Relaxed structures from a DFT study of an adlayer of CH on W(110)

They can include metastable forms and reference structures, such as a clean host or a free molecule. Learned potentials proposed many of the starting structures, and made any amorphous part.

A slab (CHW64), relaxed in rev-vdW-DF2 with the first 32 atoms held:
66
Lattice="10.9878 0 0 -3.6626 10.3594 0 0 0 22.5" pbc="T T F"
W 0 0 6
W 2.747 0 6
W 5.494 0 6
W 8.241 0 6
W -0.916 2.59 6
W 1.831 2.59 6
W 4.578 2.59 6
W 7.325 2.59 6
W -1.831 5.18 6
W 0.916 5.18 6
W 3.663 5.18 6
W 6.41 5.18 6
W -2.747 7.769 6
W 0 7.769 6
W 2.747 7.769 6
W 5.494 7.769 6
W 0.916 1.295 8.243
W 3.663 1.295 8.243
W 6.41 1.295 8.243
W 9.156 1.295 8.243
W 0 3.885 8.243
W 2.747 3.885 8.243
W 5.494 3.885 8.243
W 8.241 3.885 8.243
W -0.916 6.475 8.243
W 1.831 6.475 8.243
W 4.578 6.475 8.243
W 7.325 6.475 8.243
W -1.831 9.064 8.243
W 0.916 9.064 8.243
W 3.663 9.064 8.243
W 6.41 9.064 8.243
W 0.001 -0.001 10.492
W 2.743 0.01 10.491
W 5.495 0 10.491
W 1.815 2.601 10.496
W 4.568 2.59 10.491
W 7.309 2.565 10.457
W 10.061 2.593 10.501
W -1.83 5.179 10.486
W 0.909 5.19 10.501
W 3.664 5.179 10.492
W 6.418 5.168 10.5
W -2.733 7.766 10.5
W 0.018 7.794 10.457
W 2.759 7.768 10.491
W 5.512 7.757 10.496
W 4.584 10.349 10.491
W 6.409 1.292 12.645
W 0.919 9.066 12.645
W 0.899 1.322 12.655
W 3.655 1.301 12.658
W 9.16 1.276 12.654
W 8.195 3.817 12.681
W -0.043 3.915 12.71
W 2.716 3.892 12.655
W 5.478 3.879 12.654
W 7.371 6.442 12.71
W -0.866 6.541 12.681
W 1.851 6.479 12.654
W 4.612 6.466 12.655
W 6.43 9.036 12.655
W -1.831 9.082 12.654
W 3.674 9.057 12.658
C -1.83 5.179 13.918
H -1.831 5.179 15.02

A slab (C4H4W64), relaxed in rev-vdW-DF2 with the first 32 atoms held:
72
Lattice="10.9878 0 0 -3.6626 10.3594 0 0 0 22.5" pbc="T T F"
W 0 0 6
W 2.747 0 6
W 5.494 0 6
W 8.241 0 6
W -0.916 2.59 6
W 1.831 2.59 6
W 4.578 2.59 6
W 7.325 2.59 6
W -1.831 5.18 6
W 0.916 5.18 6
W 3.663 5.18 6
W 6.41 5.18 6
W -2.747 7.769 6
W 0 7.769 6
W 2.747 7.769 6
W 5.494 7.769 6
W 0.916 1.295 8.243
W 3.663 1.295 8.243
W 6.41 1.295 8.243
W 9.156 1.295 8.243
W 0 3.885 8.243
W 2.747 3.885 8.243
W 5.494 3.885 8.243
W 8.241 3.885 8.243
W -0.916 6.475 8.243
W 1.831 6.475 8.243
W 4.578 6.475 8.243
W 7.325 6.475 8.243
W -1.831 9.064 8.243
W 0.916 9.064 8.243
W 3.663 9.064 8.243
W 6.41 9.064 8.243
W -0.916 2.589 10.441
W 4.578 2.589 10.441
W -2.748 7.769 10.441
W 2.746 7.769 10.441
W 0 -0.001 10.514
W 5.494 -0.001 10.514
W 1.831 2.589 10.514
W 7.325 2.589 10.514
W -1.832 5.179 10.514
W 0.915 5.178 10.485
W 3.662 5.179 10.514
W 6.409 5.178 10.485
W 0 7.768 10.514
W 5.494 7.768 10.514
W -0.916 10.358 10.485
W 4.578 10.358 10.485
W 0.948 1.268 12.687
W 6.442 1.268 12.687
W 3.704 1.353 12.678
W 9.198 1.353 12.678
W -0.044 3.821 12.679
W 5.449 3.821 12.679
W 2.712 3.906 12.687
W 8.206 3.906 12.687
W -0.883 6.448 12.687
W 4.611 6.448 12.687
W 1.873 6.533 12.678
W 7.367 6.533 12.678
W -1.876 9.001 12.679
W 3.618 9.001 12.679
W 0.88 9.086 12.687
W 6.374 9.085 12.687
C 0.913 5.178 13.921
C 6.407 5.177 13.921
C -0.918 10.357 13.921
C 4.576 10.357 13.921
H 2.747 0 15.023
H 8.24 0 15.023
H 0.915 5.18 15.023
H 6.409 5.18 15.023

A slab (C4H4W64), relaxed in rev-vdW-DF2 with the first 32 atoms held:
72
Lattice="10.9878 0 0 -3.6626 10.3594 0 0 0 22.5" pbc="T T F"
W 0 0 6
W 2.747 0 6
W 5.494 0 6
W 8.241 0 6
W -0.916 2.59 6
W 1.831 2.59 6
W 4.578 2.59 6
W 7.325 2.59 6
W -1.831 5.18 6
W 0.916 5.18 6
W 3.663 5.18 6
W 6.41 5.18 6
W -2.747 7.769 6
W 0 7.769 6
W 2.747 7.769 6
W 5.494 7.769 6
W 0.916 1.295 8.243
W 3.663 1.295 8.243
W 6.41 1.295 8.243
W 9.156 1.295 8.243
W 0 3.885 8.243
W 2.747 3.885 8.243
W 5.494 3.885 8.243
W 8.241 3.885 8.243
W -0.916 6.475 8.243
W 1.831 6.475 8.243
W 4.578 6.475 8.243
W 7.325 6.475 8.243
W -1.831 9.064 8.243
W 0.916 9.064 8.243
W 3.663 9.064 8.243
W 6.41 9.064 8.243
W 0 0 10.487
W 5.494 0 10.518
W 8.255 0.012 10.475
W -0.916 2.59 10.518
W 1.845 2.602 10.475
W 4.578 2.59 10.487
W 7.311 2.578 10.475
W -1.832 5.18 10.487
W 0.901 5.168 10.475
W 3.662 5.18 10.518
W 6.423 5.192 10.475
W -2.747 7.77 10.518
W 0.014 7.782 10.475
W 2.747 7.77 10.487
W 5.48 7.757 10.475
W -0.93 10.347 10.475
W 3.65 1.224 12.683
W 6.411 1.331 12.685
W 9.155 1.259 12.685
W 0.927 1.366 12.683
W 2.745 3.849 12.685
W 8.228 3.814 12.683
W 0.001 3.921 12.685
W 5.505 3.956 12.683
W 1.819 6.403 12.683
W 7.323 6.439 12.685
W -0.904 6.546 12.683
W 4.579 6.511 12.685
W 0.914 9.029 12.685
W 6.397 8.993 12.683
W -1.83 9.101 12.685
W 3.674 9.136 12.683
C 0.001 -0.001 13.924
C 4.58 2.588 13.924
C -1.831 5.179 13.924
C 2.747 7.769 13.924
H 0.002 0.001 15.026
H 4.581 2.588 15.026
H -1.829 5.18 15.026
H 2.748 7.77 15.026

A slab (C4H4W64), relaxed in rev-vdW-DF2 with the first 32 atoms held:
72
Lattice="10.9878 0 0 -3.6626 10.3594 0 0 0 22.5" pbc="T T F"
W 0 0 6
W 2.747 0 6
W 5.494 0 6
W 8.241 0 6
W -0.916 2.59 6
W 1.831 2.59 6
W 4.578 2.59 6
W 7.325 2.59 6
W -1.831 5.18 6
W 0.916 5.18 6
W 3.663 5.18 6
W 6.41 5.18 6
W -2.747 7.769 6
W 0 7.769 6
W 2.747 7.769 6
W 5.494 7.769 6
W 0.916 1.295 8.243
W 3.663 1.295 8.243
W 6.41 1.295 8.243
W 9.156 1.295 8.243
W 0 3.885 8.243
W 2.747 3.885 8.243
W 5.494 3.885 8.243
W 8.241 3.885 8.243
W -0.916 6.475 8.243
W 1.831 6.475 8.243
W 4.578 6.475 8.243
W 7.325 6.475 8.243
W -1.831 9.064 8.243
W 0.916 9.064 8.243
W 3.663 9.064 8.243
W 6.41 9.064 8.243
W -0.902 2.579 10.437
W 2.733 7.779 10.437
W 2.761 0.02 10.458
W 5.5 0.012 10.512
W 1.841 2.599 10.512
W 4.592 2.61 10.467
W 7.345 2.576 10.501
W 0.902 5.189 10.496
W 3.643 5.193 10.502
W 6.395 5.159 10.455
W 9.153 5.169 10.51
W -0.018 7.781 10.522
W 5.485 7.763 10.51
W 8.227 7.75 10.478
W -3.645 10.346 10.523
W 4.592 10.349 10.496
W 5.485 3.872 12.617
W 8.238 3.869 12.64
W 4.565 6.466 12.64
W 0.967 1.287 12.688
W 6.46 1.283 12.705
W 9.238 1.308 12.678
W 3.714 1.368 12.679
W -0.034 3.839 12.679
W 2.719 3.928 12.706
W 7.293 6.429 12.674
W 1.817 6.555 12.678
W 3.631 9.017 12.679
W -1.841 9.05 12.715
W 0.891 9.111 12.688
W -0.943 6.462 12.751
W 6.408 9.034 12.751
C 0.907 5.187 13.945
C 4.589 10.354 13.945
C 2.782 0.046 13.957
C 8.209 7.718 13.997
H 8.243 -0.001 15.046
H 0.915 5.181 15.046
H 2.802 0.074 15.056
H 8.189 7.689 15.096

A slab (C4H4W64), relaxed in rev-vdW-DF2 with the first 32 atoms held:
72
Lattice="10.9878 0 0 -3.6626 10.3594 0 0 0 22.5" pbc="T T F"
W 0 0 6
W 2.747 0 6
W 5.494 0 6
W 8.241 0 6
W -0.916 2.59 6
W 1.831 2.59 6
W 4.578 2.59 6
W 7.325 2.59 6
W -1.831 5.18 6
W 0.916 5.18 6
W 3.663 5.18 6
W 6.41 5.18 6
W -2.747 7.769 6
W 0 7.769 6
W 2.747 7.769 6
W 5.494 7.769 6
W 0.916 1.295 8.243
W 3.663 1.295 8.243
W 6.41 1.295 8.243
W 9.156 1.295 8.243
W 0 3.885 8.243
W 2.747 3.885 8.243
W 5.494 3.885 8.243
W 8.241 3.885 8.243
W -0.916 6.475 8.243
W 1.831 6.475 8.243
W 4.578 6.475 8.243
W 7.325 6.475 8.243
W -1.831 9.064 8.243
W 0.916 9.064 8.243
W 3.663 9.064 8.243
W 6.41 9.064 8.243
W 2.775 0.012 10.468
W 5.508 0.019 10.509
W 8.273 0.01 10.464
W 1.832 2.59 10.511
W 4.577 2.623 10.464
W 7.325 2.59 10.489
W 10.074 2.557 10.464
W 0.888 5.168 10.468
W 3.626 5.206 10.513
W 6.378 5.17 10.464
W 9.143 5.161 10.509
W 8.239 7.74 10.469
W 0 7.769 10.53
W 2.749 7.799 10.468
W 5.494 7.769 10.512
W -3.626 10.333 10.513
W 6.427 1.318 12.644
W 9.21 1.258 12.619
W 5.442 3.922 12.619
W 8.225 3.861 12.644
W 0.964 1.263 12.707
W 3.7 1.354 12.68
W -0.036 3.825 12.68
W 2.7 3.917 12.707
W -0.948 6.428 12.736
W 7.282 6.42 12.68
W 1.789 6.505 12.713
W 4.533 6.509 12.707
W -1.787 9.034 12.713
W 6.456 9.03 12.707
W 0.949 9.111 12.735
W 3.707 9.119 12.68
C 2.798 0.032 13.98
C 0.873 5.143 13.98
C 8.227 7.713 13.98
C 2.763 7.826 13.98
H 2.812 0.068 15.079
H 0.856 5.107 15.079
H 8.197 7.686 15.079
H 2.792 7.852 15.079

A slab (C6H6W64), relaxed in rev-vdW-DF2 with the first 32 atoms held:
76
Lattice="10.9878 0 0 -3.6626 10.3594 0 0 0 22.5" pbc="T T F"
W 0 0 6
W 2.747 0 6
W 5.494 0 6
W 8.241 0 6
W -0.916 2.59 6
W 1.831 2.59 6
W 4.578 2.59 6
W 7.325 2.59 6
W -1.831 5.18 6
W 0.916 5.18 6
W 3.663 5.18 6
W 6.41 5.18 6
W -2.747 7.769 6
W 0 7.769 6
W 2.747 7.769 6
W 5.494 7.769 6
W 0.916 1.295 8.243
W 3.663 1.295 8.243
W 6.41 1.295 8.243
W 9.156 1.295 8.243
W 0 3.885 8.243
W 2.747 3.885 8.243
W 5.494 3.885 8.243
W 8.241 3.885 8.243
W -0.916 6.475 8.243
W 1.831 6.475 8.243
W 4.578 6.475 8.243
W 7.325 6.475 8.243
W -1.831 9.064 8.243
W 0.916 9.064 8.243
W 3.663 9.064 8.243
W 6.41 9.064 8.243
W -0.916 2.59 10.436
W 4.578 2.59 10.436
W 2.775 0.011 10.466
W 8.269 0.011 10.466
W 1.831 2.59 10.508
W 7.325 2.59 10.508
W 0.888 5.168 10.466
W 3.637 5.182 10.52
W 6.381 5.168 10.466
W 9.131 5.182 10.52
W -2.747 7.769 10.453
W 0 7.769 10.528
W 2.747 7.769 10.453
W 5.494 7.769 10.528
W -3.637 10.357 10.52
W 1.857 10.357 10.52
W 0.963 1.293 12.692
W 3.723 1.331 12.671
W 6.457 1.293 12.692
W 9.217 1.331 12.671
W -0.06 3.849 12.67
W 5.434 3.85 12.67
W 2.7 3.888 12.692
W 8.194 3.887 12.692
W -0.945 6.463 12.723
W 1.808 6.488 12.709
W 4.549 6.463 12.723
W 7.302 6.488 12.709
W -1.807 9.051 12.709
W 0.946 9.077 12.724
W 3.687 9.051 12.709
W 6.44 9.077 12.723
C 2.745 0.073 13.977
C 8.238 0.073 13.977
C 0.918 5.108 13.976
C 6.412 5.107 13.976
C 2.739 7.775 14.033
C 8.234 7.774 14.033
H 2.748 0.112 15.075
H 8.242 0.113 15.075
H 0.913 5.067 15.075
H 6.407 5.066 15.075
H 2.74 7.775 15.131
H 8.235 7.775 15.131

A slab (C6H6W64), relaxed in rev-vdW-DF2 with the first 32 atoms held:
76
Lattice="10.9878 0 0 -3.6626 10.3594 0 0 0 22.5" pbc="T T F"
W 0 0 6
W 2.747 0 6
W 5.494 0 6
W 8.241 0 6
W -0.916 2.59 6
W 1.831 2.59 6
W 4.578 2.59 6
W 7.325 2.59 6
W -1.831 5.18 6
W 0.916 5.18 6
W 3.663 5.18 6
W 6.41 5.18 6
W -2.747 7.769 6
W 0 7.769 6
W 2.747 7.769 6
W 5.494 7.769 6
W 0.916 1.295 8.243
W 3.663 1.295 8.243
W 6.41 1.295 8.243
W 9.156 1.295 8.243
W 0 3.885 8.243
W 2.747 3.885 8.243
W 5.494 3.885 8.243
W 8.241 3.885 8.243
W -0.916 6.475 8.243
W 1.831 6.475 8.243
W 4.578 6.475 8.243
W 7.325 6.475 8.243
W -1.831 9.064 8.243
W 0.916 9.064 8.243
W 3.663 9.064 8.243
W 6.41 9.064 8.243
W -0.913 10.358 10.45
W 8.253 0.017 10.472
W 1.845 2.592 10.48
W 4.578 2.595 10.513
W 7.315 2.592 10.512
W 10.058 2.571 10.465
W -1.833 5.195 10.478
W 0.908 5.167 10.471
W 3.656 5.185 10.528
W 6.407 5.18 10.45
W -2.742 7.771 10.512
W 0.009 7.764 10.527
W 2.759 7.785 10.453
W 5.495 7.761 10.486
W -3.658 10.351 10.515
W 1.823 10.356 10.484
W -0.029 3.845 12.638
W 0.924 1.313 12.675
W 3.641 1.256 12.692
W 6.379 1.288 12.737
W 9.133 1.275 12.742
W 2.727 3.87 12.735
W 8.256 3.904 12.673
W 5.479 3.962 12.727
W 7.295 6.441 12.69
W -0.924 6.453 12.735
W 1.826 6.466 12.714
W 4.578 6.495 12.669
W 6.42 9.04 12.741
W -1.745 9.074 12.72
W 0.938 9.071 12.67
W 3.713 9.135 12.651
C 2.783 7.819 13.935
C 10.706 0.246 13.986
C 7.606 2.437 13.982
C 4.351 2.722 13.973
C 0.881 5.138 13.974
C -2.566 7.62 13.97
H 2.829 7.883 15.033
H 10.816 0.188 15.081
H 7.523 2.505 15.078
H 4.431 2.702 15.071
H 0.839 5.078 15.071
H -2.603 7.689 15.069

A slab (C6H6W64), relaxed in rev-vdW-DF2 with the first 32 atoms held:
76
Lattice="10.9878 0 0 -3.6626 10.3594 0 0 0 22.5" pbc="T T F"
W 0 0 6
W 2.747 0 6
W 5.494 0 6
W 8.241 0 6
W -0.916 2.59 6
W 1.831 2.59 6
W 4.578 2.59 6
W 7.325 2.59 6
W -1.831 5.18 6
W 0.916 5.18 6
W 3.663 5.18 6
W 6.41 5.18 6
W -2.747 7.769 6
W 0 7.769 6
W 2.747 7.769 6
W 5.494 7.769 6
W 0.916 1.295 8.243
W 3.663 1.295 8.243
W 6.41 1.295 8.243
W 9.156 1.295 8.243
W 0 3.885 8.243
W 2.747 3.885 8.243
W 5.494 3.885 8.243
W 8.241 3.885 8.243
W -0.916 6.475 8.243
W 1.831 6.475 8.243
W 4.578 6.475 8.243
W 7.325 6.475 8.243
W -1.831 9.064 8.243
W 0.916 9.064 8.243
W 3.663 9.064 8.243
W 6.41 9.064 8.243
W 4.564 2.6 10.43
W 0.905 5.188 10.445
W -2.736 7.762 10.445
W 4.592 10.349 10.43
W 2.76 0.02 10.476
W 5.5 0.009 10.505
W 1.812 2.603 10.52
W 7.319 2.581 10.505
W 10.06 2.57 10.476
W 3.644 5.194 10.52
W 6.395 5.161 10.476
W 9.148 5.168 10.528
W 0.009 7.782 10.528
W 2.761 7.788 10.476
W 5.513 7.755 10.52
W -3.643 10.346 10.52
W 6.41 1.295 12.633
W 9.146 1.238 12.665
W 0.916 1.295 12.746
W 3.673 1.351 12.666
W 8.214 3.847 12.739
W -0.032 3.886 12.713
W 2.705 3.914 12.685
W 5.444 3.856 12.666
W 7.337 6.445 12.713
W -0.916 6.475 12.712
W 1.82 6.504 12.713
W 4.578 6.475 12.746
W 6.452 9.035 12.685
W -1.799 9.063 12.713
W 0.943 9.103 12.739
W 3.713 9.093 12.666
C 2.766 0.063 13.998
C 10.054 2.526 13.998
C 0.972 5.14 14.011
C 6.356 5.141 13.998
C 2.801 7.808 13.998
C 8.184 7.81 14.011
H 2.79 0.098 15.097
H 10.03 2.492 15.097
H 1.001 5.119 15.109
H 6.332 5.107 15.097
H 2.826 7.842 15.097
H 8.155 7.83 15.109

A slab (C6H6W64), relaxed in rev-vdW-DF2 with the first 32 atoms held:
76
Lattice="10.9878 0 0 -3.6626 10.3594 0 0 0 22.5" pbc="T T F"
W 0 0 6
W 2.747 0 6
W 5.494 0 6
W 8.241 0 6
W -0.916 2.59 6
W 1.831 2.59 6
W 4.578 2.59 6
W 7.325 2.59 6
W -1.831 5.18 6
W 0.916 5.18 6
W 3.663 5.18 6
W 6.41 5.18 6
W -2.747 7.769 6
W 0 7.769 6
W 2.747 7.769 6
W 5.494 7.769 6
W 0.916 1.295 8.243
W 3.663 1.295 8.243
W 6.41 1.295 8.243
W 9.156 1.295 8.243
W 0 3.885 8.243
W 2.747 3.885 8.243
W 5.494 3.885 8.243
W 8.241 3.885 8.243
W -0.916 6.475 8.243
W 1.831 6.475 8.243
W 4.578 6.475 8.243
W 7.325 6.475 8.243
W -1.831 9.064 8.243
W 0.916 9.064 8.243
W 3.663 9.064 8.243
W 6.41 9.064 8.243
W 8.241 0 10.425
W -0.915 2.59 10.443
W 4.578 2.59 10.448
W 0.916 5.18 10.425
W -2.747 7.769 10.448
W 2.747 7.769 10.443
W 0 0 10.519
W 2.747 0 10.508
W 5.494 -0.001 10.518
W 1.831 2.59 10.519
W 7.325 2.59 10.519
W -1.831 5.179 10.518
W 3.663 5.18 10.519
W 6.41 5.18 10.508
W 0 7.769 10.519
W 5.494 7.769 10.519
W 0.914 1.297 12.743
W 3.688 1.33 12.695
W 6.427 1.283 12.68
W 9.164 1.305 12.679
W -0.007 3.875 12.679
W 2.731 3.897 12.682
W 5.47 3.85 12.695
W 8.243 3.883 12.743
W -0.898 6.463 12.68
W 1.839 6.485 12.679
W 4.576 6.476 12.743
W 7.35 6.51 12.695
W -1.856 9.03 12.695
W 0.918 9.063 12.743
W 3.656 9.055 12.679
W 6.393 9.077 12.682
C 2.749 0 13.976
C 10.065 2.596 14.024
C 0.917 5.179 13.984
C 6.41 5.18 13.976
C 2.738 7.776 14.024
C 4.583 10.357 13.984
H 2.75 0.002 15.077
H 10.057 2.602 15.123
H 0.921 5.177 15.083
H 6.411 5.182 15.077
H 2.73 7.783 15.123
H 4.588 10.354 15.083

A slab (C8H8W64), relaxed in rev-vdW-DF2 with the first 32 atoms held:
80
Lattice="10.9878 0 0 -3.6626 10.3594 0 0 0 22.5" pbc="T T F"
W 0 0 6
W 2.747 0 6
W 5.494 0 6
W 8.241 0 6
W -0.916 2.59 6
W 1.831 2.59 6
W 4.578 2.59 6
W 7.325 2.59 6
W -1.831 5.18 6
W 0.916 5.18 6
W 3.663 5.18 6
W 6.41 5.18 6
W -2.747 7.769 6
W 0 7.769 6
W 2.747 7.769 6
W 5.494 7.769 6
W 0.916 1.295 8.243
W 3.663 1.295 8.243
W 6.41 1.295 8.243
W 9.156 1.295 8.243
W 0 3.885 8.243
W 2.747 3.885 8.243
W 5.494 3.885 8.243
W 8.241 3.885 8.243
W -0.916 6.475 8.243
W 1.831 6.475 8.243
W 4.578 6.475 8.243
W 7.325 6.475 8.243
W -1.831 9.064 8.243
W 0.916 9.064 8.243
W 3.663 9.064 8.243
W 6.41 9.064 8.243
W 2.747 0 10.449
W 8.241 0 10.449
W -0.915 2.59 10.449
W 4.578 2.59 10.449
W 0.916 5.18 10.449
W 6.41 5.18 10.449
W -2.747 7.77 10.449
W 2.747 7.77 10.449
W 0 0 10.525
W 5.494 0 10.525
W 1.831 2.59 10.525
W 7.325 2.59 10.525
W -1.831 5.18 10.525
W 3.663 5.18 10.525
W 0 7.77 10.525
W 5.494 7.77 10.525
W 0.917 1.294 12.719
W 3.664 1.295 12.707
W 6.411 1.294 12.719
W 9.158 1.295 12.707
W 0.001 3.885 12.707
W 2.748 3.885 12.719
W 5.495 3.884 12.707
W 8.242 3.885 12.719
W -0.915 6.474 12.719
W 1.832 6.474 12.707
W 4.579 6.475 12.719
W 7.326 6.474 12.707
W -1.83 9.064 12.707
W 0.916 9.064 12.719
W 3.663 9.064 12.707
W 6.41 9.064 12.719
C 2.74 0.005 14.035
C 8.234 0.005 14.035
C -0.913 2.588 14.034
C 4.579 2.589 14.035
C 0.921 5.177 14.035
C 6.415 5.176 14.035
C -2.739 7.764 14.035
C 2.755 7.764 14.035
H 2.741 0.005 15.133
H 8.234 0.005 15.133
H -0.911 2.59 15.133
H 4.579 2.589 15.133
H 0.921 5.178 15.133
H 6.415 5.178 15.133
H -2.738 7.765 15.133
H 2.755 7.765 15.133

A slab (C8H8W64), relaxed in rev-vdW-DF2 with the first 32 atoms held:
80
Lattice="10.9878 0 0 -3.6626 10.3594 0 0 0 22.5" pbc="T T F"
W 0 0 6
W 2.747 0 6
W 5.494 0 6
W 8.241 0 6
W -0.916 2.59 6
W 1.831 2.59 6
W 4.578 2.59 6
W 7.325 2.59 6
W -1.831 5.18 6
W 0.916 5.18 6
W 3.663 5.18 6
W 6.41 5.18 6
W -2.747 7.769 6
W 0 7.769 6
W 2.747 7.769 6
W 5.494 7.769 6
W 0.916 1.295 8.243
W 3.663 1.295 8.243
W 6.41 1.295 8.243
W 9.156 1.295 8.243
W 0 3.885 8.243
W 2.747 3.885 8.243
W 5.494 3.885 8.243
W 8.241 3.885 8.243
W -0.916 6.475 8.243
W 1.831 6.475 8.243
W 4.578 6.475 8.243
W 7.325 6.475 8.243
W -1.831 9.064 8.243
W 0.916 9.064 8.243
W 3.663 9.064 8.243
W 6.41 9.064 8.243
W 1.84 2.587 10.444
W 3.654 5.183 10.444
W 5.488 7.777 10.444
W -3.657 10.352 10.444
W 5.509 0.022 10.475
W -0.902 2.579 10.532
W 4.572 2.603 10.5
W 7.34 2.611 10.476
W 0.922 5.167 10.5
W 6.395 5.19 10.532
W 9.142 5.159 10.476
W -0.015 7.747 10.475
W 2.726 7.785 10.526
W 8.227 7.771 10.499
W -0.894 10.344 10.526
W 4.592 10.358 10.499
W 0.998 1.236 12.695
W 3.703 1.32 12.706
W 9.211 1.275 12.738
W 6.454 1.357 12.655
W 0.036 3.841 12.738
W 2.747 3.885 12.696
W 5.458 3.928 12.737
W -0.96 6.412 12.655
W 1.79 6.449 12.707
W 4.495 6.533 12.694
W 7.271 6.494 12.738
W -1.841 9.017 12.706
W 0.916 9.065 12.735
W 3.672 9.111 12.706
W 6.409 9.064 12.696
W 8.242 3.887 12.854
C 5.534 0.045 13.974
C 1.946 2.502 14.02
C 3.549 5.267 14.021
C -0.041 7.724 13.974
C 5.372 7.849 14.02
C -3.542 10.281 14.02
C 9.593 2.928 14.058
C 6.887 4.841 14.059
H 5.586 0.12 15.071
H 1.935 2.494 15.119
H 9.882 2.723 15.1
H 6.598 5.045 15.101
H 3.561 5.276 15.119
H -0.092 7.648 15.07
H 5.368 7.834 15.119
H -3.539 10.294 15.119

A slab (C8H8W64), relaxed in rev-vdW-DF2 with the first 32 atoms held:
80
Lattice="10.9878 0 0 -3.6626 10.3594 0 0 0 22.5" pbc="T T F"
W 0 0 6
W 2.747 0 6
W 5.494 0 6
W 8.241 0 6
W -0.916 2.59 6
W 1.831 2.59 6
W 4.578 2.59 6
W 7.325 2.59 6
W -1.831 5.18 6
W 0.916 5.18 6
W 3.663 5.18 6
W 6.41 5.18 6
W -2.747 7.769 6
W 0 7.769 6
W 2.747 7.769 6
W 5.494 7.769 6
W 0.916 1.295 8.243
W 3.663 1.295 8.243
W 6.41 1.295 8.243
W 9.156 1.295 8.243
W 0 3.885 8.243
W 2.747 3.885 8.243
W 5.494 3.885 8.243
W 8.241 3.885 8.243
W -0.916 6.475 8.243
W 1.831 6.475 8.243
W 4.578 6.475 8.243
W 7.325 6.475 8.243
W -1.831 9.064 8.243
W 0.916 9.064 8.243
W 3.663 9.064 8.243
W 6.41 9.064 8.243
W 0.008 0.007 10.483
W 5.501 0.007 10.484
W 1.83 2.603 10.486
W 4.571 2.582 10.483
W 7.324 2.603 10.486
W 10.064 2.582 10.483
W 0.923 5.187 10.482
W 3.665 5.167 10.487
W 6.417 5.187 10.482
W 9.158 5.167 10.487
W -2.748 7.782 10.486
W -0.008 7.763 10.484
W 2.746 7.782 10.486
W 5.486 7.763 10.484
W -0.915 10.347 10.488
W 4.579 10.347 10.487
W 0.955 1.298 12.697
W 3.622 1.29 12.697
W 6.449 1.298 12.697
W 9.115 1.29 12.696
W 0 3.884 12.731
W 2.745 3.887 12.719
W 5.494 3.885 12.731
W 8.24 3.886 12.719
W -0.953 6.473 12.699
W 1.874 6.48 12.694
W 4.541 6.472 12.697
W 7.368 6.479 12.696
W -1.835 9.066 12.723
W 0.914 9.063 12.731
W 3.66 9.065 12.722
W 6.408 9.064 12.731
C 4.231 2.806 13.998
C 9.726 2.804 13.998
C 1.254 4.973 13.996
C 6.75 4.97 13.997
C -0.351 7.99 14.002
C 5.144 7.988 14.001
C 2.168 10.15 14
C -3.329 10.151 14
H 4.29 2.646 15.085
H 9.783 2.639 15.085
H 1.205 5.138 15.084
H 6.701 5.134 15.085
H -0.29 7.828 15.089
H 5.207 7.827 15.088
H -3.381 10.318 15.087
H 2.111 10.312 15.087

A slab (C8H8W64), relaxed in rev-vdW-DF2 with the first 32 atoms held:
80
Lattice="10.9878 0 0 -3.6626 10.3594 0 0 0 22.5" pbc="T T F"
W 0 0 6
W 2.747 0 6
W 5.494 0 6
W 8.241 0 6
W -0.916 2.59 6
W 1.831 2.59 6
W 4.578 2.59 6
W 7.325 2.59 6
W -1.831 5.18 6
W 0.916 5.18 6
W 3.663 5.18 6
W 6.41 5.18 6
W -2.747 7.769 6
W 0 7.769 6
W 2.747 7.769 6
W 5.494 7.769 6
W 0.916 1.295 8.243
W 3.663 1.295 8.243
W 6.41 1.295 8.243
W 9.156 1.295 8.243
W 0 3.885 8.243
W 2.747 3.885 8.243
W 5.494 3.885 8.243
W 8.241 3.885 8.243
W -0.916 6.475 8.243
W 1.831 6.475 8.243
W 4.578 6.475 8.243
W 7.325 6.475 8.243
W -1.831 9.064 8.243
W 0.916 9.064 8.243
W 3.663 9.064 8.243
W 6.41 9.064 8.243
W 2.741 7.788 10.446
W 2.762 0.002 10.461
W 8.249 0.012 10.475
W 1.837 2.593 10.516
W 4.589 2.608 10.495
W 7.333 2.591 10.507
W 10.064 2.583 10.469
W -1.817 5.186 10.475
W 0.907 5.182 10.452
W 3.656 5.198 10.511
W 6.415 5.155 10.462
W -0.009 7.772 10.529
W 5.486 7.763 10.506
W 8.23 7.752 10.472
W -3.656 10.344 10.512
W 1.82 10.348 10.483
W 0.93 1.25 12.694
W 6.386 1.238 12.71
W 3.676 1.328 12.731
W 9.173 1.278 12.746
W -0.018 3.854 12.7
W 5.483 3.895 12.729
W 8.253 3.931 12.714
W 2.717 3.967 12.736
W -0.937 6.425 12.721
W 7.289 6.427 12.665
W 1.786 6.513 12.69
W 4.548 6.483 12.664
W -1.797 9.046 12.706
W 6.442 9.017 12.736
W 0.939 9.114 12.724
W 3.686 9.09 12.705
C 7.19 2.682 13.945
C -0.403 2.278 14.027
C 4.043 2.966 14.03
C 0.811 5.24 14.013
C 2.757 7.78 14.005
C 8.167 7.76 13.984
C 5.069 10.004 14.039
C -0.736 10.258 14.029
H 7.183 2.605 15.045
H -0.493 2.304 15.123
H 4.214 2.861 15.113
H 0.821 5.231 15.111
H 2.808 7.744 15.102
H 8.16 7.705 15.082
H 4.983 10.095 15.132
H -0.786 10.281 15.126
